Relaxed surfaces of Sc5AsS4 (Immm)

Miller indices refer to the conventional cell with roughly a = 3.7 Å, b = 5.3 Å, c = 18.7 Å. A slab's termination, or an adsorbate's site, needn't be the most stable one. Unless it was free, the lattice is the bulk crystal's, which may come from another functional.

A (010) slab (3 As, 12 S and 15 Sc atoms), relaxed in RPBE:
30
Lattice="3.7681 0 0 0 18.8139 0 0 0 20.2282" pbc="T T F"
As 1.884 9.407 7.225
S 1.884 1.88 7.286
S 1.884 5.586 7.339
S 1.884 13.227 7.339
S 1.884 16.934 7.286
Sc 0 0 7.576
Sc 0 7.512 7.629
Sc 0 11.302 7.629
Sc 0 3.732 7.67
Sc 0 15.082 7.67
As 0 0 10.114
Sc 1.884 1.948 10.114
S 0 3.781 10.114
Sc 1.884 5.615 10.114
S 0 7.506 10.114
Sc 1.884 9.407 10.114
S 0 11.308 10.114
Sc 1.884 13.199 10.114
S 0 15.033 10.114
Sc 1.884 16.865 10.114
Sc 0 3.732 12.558
Sc 0 7.512 12.6
Sc 0 11.302 12.6
Sc 0 15.082 12.558
Sc 0 0 12.652
S 1.884 1.88 12.942
S 1.884 5.586 12.889
S 1.884 13.227 12.889
S 1.884 16.934 12.942
As 1.884 9.407 13.003

A (010) slab with N added as an adsorbate (6 As, 1 N, 24 S and 30 Sc atoms), relaxed in RPBE with the first 40 atoms held:
61
Lattice="7.5362 0 0 0 18.8139 0 0 0 20.2282" pbc="T T F"
S 1.884 1.88 6.036
S 5.652 1.88 6.036
As 1.884 9.407 5.975
As 5.652 9.407 5.975
S 1.884 16.934 6.036
S 5.652 16.934 6.036
S 1.884 5.586 6.089
S 5.652 5.586 6.089
S 1.884 13.227 6.089
S 5.652 13.227 6.089
Sc 0 0 6.326
Sc 3.768 0 6.326
Sc 0 3.732 6.42
Sc 3.768 3.732 6.42
Sc 0 7.512 6.379
Sc 3.768 7.512 6.379
Sc 0 11.302 6.379
Sc 3.768 11.302 6.379
Sc 0 15.082 6.42
Sc 3.768 15.082 6.42
As 0 0 8.864
As 3.768 0 8.864
Sc 1.884 1.948 8.864
Sc 5.652 1.948 8.864
S 0 3.781 8.864
S 3.768 3.781 8.864
Sc 1.884 5.615 8.864
Sc 5.652 5.615 8.864
S 0 7.506 8.864
S 3.768 7.506 8.864
Sc 1.884 9.407 8.864
Sc 5.652 9.407 8.864
S 0 11.308 8.864
S 3.768 11.308 8.864
Sc 1.884 13.199 8.864
Sc 5.652 13.199 8.864
S 0 15.033 8.864
S 3.768 15.033 8.864
Sc 1.884 16.865 8.864
Sc 5.652 16.865 8.864
Sc 3.797 3.671 11.302
Sc 7.507 3.671 11.302
Sc 3.883 11.421 11.341
Sc 7.421 11.421 11.341
Sc 0.019 15.119 11.308
Sc 3.749 15.119 11.308
Sc 3.77 18.797 11.402
Sc 7.535 18.797 11.402
S 1.884 5.378 11.533
Sc 0.199 7.565 11.527
Sc 3.569 7.565 11.527
S 5.652 5.583 11.605
S 1.884 13.27 11.617
S 1.884 1.843 11.676
S 5.652 1.842 11.707
As 1.884 9.736 11.741
S 5.652 13.314 11.665
S 1.884 16.948 11.699
S 5.652 16.941 11.694
As 5.652 9.416 11.757
N 1.884 8.023 12.566

A (010) slab with N added as an adsorbate (6 As, 1 N, 24 S and 30 Sc atoms), relaxed in RPBE with the first 40 atoms held:
61
Lattice="7.5362 0 0 0 18.8139 0 0 0 20.2282" pbc="T T F"
S 1.884 1.88 6.036
S 5.652 1.88 6.036
As 1.884 9.407 5.975
As 5.652 9.407 5.975
S 1.884 16.934 6.036
S 5.652 16.934 6.036
S 1.884 5.586 6.089
S 5.652 5.586 6.089
S 1.884 13.227 6.089
S 5.652 13.227 6.089
Sc 0 0 6.326
Sc 3.768 0 6.326
Sc 0 3.732 6.42
Sc 3.768 3.732 6.42
Sc 0 7.512 6.379
Sc 3.768 7.512 6.379
Sc 0 11.302 6.379
Sc 3.768 11.302 6.379
Sc 0 15.082 6.42
Sc 3.768 15.082 6.42
As 0 0 8.864
As 3.768 0 8.864
Sc 1.884 1.948 8.864
Sc 5.652 1.948 8.864
S 0 3.781 8.864
S 3.768 3.781 8.864
Sc 1.884 5.615 8.864
Sc 5.652 5.615 8.864
S 0 7.506 8.864
S 3.768 7.506 8.864
Sc 1.884 9.407 8.864
Sc 5.652 9.407 8.864
S 0 11.308 8.864
S 3.768 11.308 8.864
Sc 1.884 13.199 8.864
Sc 5.652 13.199 8.864
S 0 15.033 8.864
S 3.768 15.033 8.864
Sc 1.884 16.865 8.864
Sc 5.652 16.865 8.864
Sc 0.052 3.839 11.3
Sc 3.716 3.839 11.3
Sc 3.771 7.541 11.349
Sc 7.533 7.541 11.349
Sc 3.771 11.273 11.349
Sc 7.533 11.273 11.349
Sc 0.052 14.974 11.3
Sc 3.716 14.974 11.3
S 5.652 2.201 11.433
S 5.652 16.613 11.433
S 1.884 5.675 11.646
S 5.652 5.653 11.621
S 1.884 13.139 11.646
S 5.652 13.161 11.621
S 1.884 1.956 11.695
S 1.884 16.858 11.695
As 1.884 9.407 11.756
As 5.652 9.407 11.759
Sc 4.116 0 11.88
Sc 7.189 0 11.88
N 5.652 0 13.022

A (105) slab with N added as an adsorbate (3 As, 1 N, 12 S and 15 Sc atoms), relaxed in RPBE with the first 20 atoms held:
31
Lattice="5.3282 0 0 -2.6641 13.3128 0 0 0 20.2918" pbc="T T F"
As 0 7.99 5.867
S 2.664 0.009 6.114
S 0 2.619 6.148
S 2.664 5.25 6.117
S 2.664 10.696 6.131
Sc 0 5.306 6.333
Sc 2.664 7.986 6.359
Sc 0 10.658 6.402
Sc 2.664 2.627 6.5
Sc 2.664 13.306 6.489
Sc 0 8.028 8.838
S 2.664 7.994 8.835
As 0 5.314 8.896
Sc 2.664 5.314 8.896
Sc 2.664 10.643 8.888
S 0 10.659 8.857
Sc 0 13.298 8.904
S 2.664 13.282 8.935
Sc 0 2.6 8.954
S 2.664 2.634 8.957
Sc 2.621 8.044 11.286
Sc -0.009 10.645 11.311
Sc 2.637 13.135 11.387
Sc 3.012 2.82 11.59
Sc -0.118 5.22 11.598
S 2.516 5.515 11.571
S -0.045 8.017 11.615
S 0.02 13.24 11.647
S 2.655 10.588 11.672
As 0.361 2.427 11.913
N 4.47 3.68 12.679

A (105) slab with N added as an adsorbate (3 As, 1 N, 12 S and 15 Sc atoms), relaxed in RPBE with the first 20 atoms held:
31
Lattice="5.3282 0 0 -2.6641 13.3128 0 0 0 20.2918" pbc="T T F"
As 0 7.99 5.867
S 2.664 0.009 6.114
S 0 2.619 6.148
S 2.664 5.25 6.117
S 2.664 10.696 6.131
Sc 0 5.306 6.333
Sc 2.664 7.986 6.359
Sc 0 10.658 6.402
Sc 2.664 2.627 6.5
Sc 2.664 13.306 6.489
Sc 0 8.028 8.838
S 2.664 7.994 8.835
As 0 5.314 8.896
Sc 2.664 5.314 8.896
Sc 2.664 10.643 8.888
S 0 10.659 8.857
Sc 0 13.298 8.904
S 2.664 13.282 8.935
Sc 0 2.6 8.954
S 2.664 2.634 8.957
Sc 2.666 2.628 11.449
Sc -2.633 13.296 11.392
Sc -0.03 5.283 11.462
S -0.15 7.935 11.458
S 2.817 10.676 11.485
S 2.628 5.361 11.708
S 0.04 13.226 11.665
As 0.002 2.625 11.903
Sc 2.397 8.139 12.3
Sc 0.414 10.3 12.518
N 1.461 9.166 13.59

A (105) slab (3 As, 12 S and 15 Sc atoms), relaxed in RPBE with the first 20 atoms held:
30
Lattice="5.3282 0 0 -2.6641 13.3128 0 0 0 20.2918" pbc="T T F"
As 0 7.99 5.867
S 2.664 0.009 6.114
S 0 2.619 6.148
S 2.664 5.25 6.117
S 2.664 10.696 6.131
Sc 0 5.306 6.333
Sc 2.664 7.986 6.359
Sc 0 10.658 6.402
Sc 2.664 2.627 6.5
Sc 2.664 13.306 6.489
Sc 0 8.028 8.838
S 2.664 7.994 8.835
As 0 5.314 8.896
Sc 2.664 5.314 8.896
Sc 2.664 10.643 8.888
S 0 10.659 8.857
Sc 0 13.298 8.904
S 2.664 13.282 8.935
Sc 0 2.6 8.954
S 2.664 2.634 8.957
Sc 2.668 7.986 11.295
Sc 0.002 10.635 11.31
Sc 2.659 2.653 11.438
Sc 2.663 13.288 11.396
Sc -0.006 5.324 11.459
S 0.002 8.011 11.643
S 2.658 5.374 11.683
S 2.665 10.616 11.666
S -0.001 13.246 11.656
As -0.007 2.635 11.925

A (105) slab (4 As, 16 S and 20 Sc atoms), relaxed in r2SCAN:
40
Lattice="5.2672 0 0 -2.6336 13.1629 0 0 0 22.8631" pbc="T T F"
As 0 7.906 7.189
S 0 2.587 7.357
S 2.634 5.205 7.402
S 2.634 10.562 7.44
S 0 13.155 7.394
Sc 0 5.24 7.587
Sc 2.634 7.904 7.645
Sc 2.634 2.584 7.714
Sc 0 10.544 7.691
Sc 2.634 13.15 7.739
Sc 0 2.561 10.072
Sc 2.634 5.237 10.123
As 0 5.25 10.126
Sc 0 7.93 10.076
S 2.634 7.901 10.141
Sc 2.634 10.538 10.108
Sc 0 13.155 10.102
S 2.634 2.602 10.166
S 0 10.538 10.164
S 2.634 13.129 10.202
As 0 2.619 12.737
Sc 2.634 2.632 12.74
S 2.634 5.268 12.697
S 0 7.903 12.661
S 2.634 10.494 12.699
S 0 13.131 12.722
Sc 0 5.309 12.791
Sc 2.634 7.878 12.762
Sc 0 10.494 12.755
Sc 2.634 13.103 12.787
Sc 2.634 5.286 15.149
Sc 0 7.882 15.125
Sc 2.634 10.488 15.172
Sc 0 13.128 15.218
Sc 0 2.629 15.276
S 0 10.47 15.423
S 2.634 2.664 15.461
S 0 5.283 15.506
S 2.634 7.877 15.469
As 2.634 13.127 15.675

A (010) slab (4 As, 16 S and 20 Sc atoms), relaxed in r2SCAN:
40
Lattice="3.7259 0 0 0 18.6008 0 0 0 22.8008" pbc="T T F"
As 1.863 9.3 7.183
S 1.863 1.856 7.355
S 1.863 5.514 7.367
S 1.863 13.087 7.367
S 1.863 16.745 7.355
Sc 0 0 7.633
Sc 0 7.42 7.593
Sc 0 11.181 7.593
Sc 0 3.682 7.695
Sc 0 14.919 7.695
Sc 1.863 9.3 9.991
Sc 1.863 1.911 10.105
Sc 1.863 5.57 10.067
S 0 7.428 10.08
S 0 11.172 10.08
Sc 1.863 13.031 10.067
Sc 1.863 16.69 10.105
As 0 0 10.166
S 0 3.74 10.154
S 0 14.861 10.154
S 1.863 5.56 12.647
As 1.863 9.3 12.635
S 1.863 13.04 12.647
S 1.863 1.872 12.721
Sc 0 3.73 12.733
Sc 0 7.39 12.696
Sc 0 11.211 12.696
Sc 0 14.871 12.733
S 1.863 16.729 12.721
Sc 0 0 12.81
Sc 1.863 5.618 15.106
Sc 1.863 12.983 15.106
Sc 1.863 1.881 15.208
Sc 1.863 9.3 15.168
Sc 1.863 16.72 15.208
S 0 3.787 15.434
S 0 7.445 15.446
S 0 11.156 15.446
S 0 14.814 15.434
As 0 0 15.618
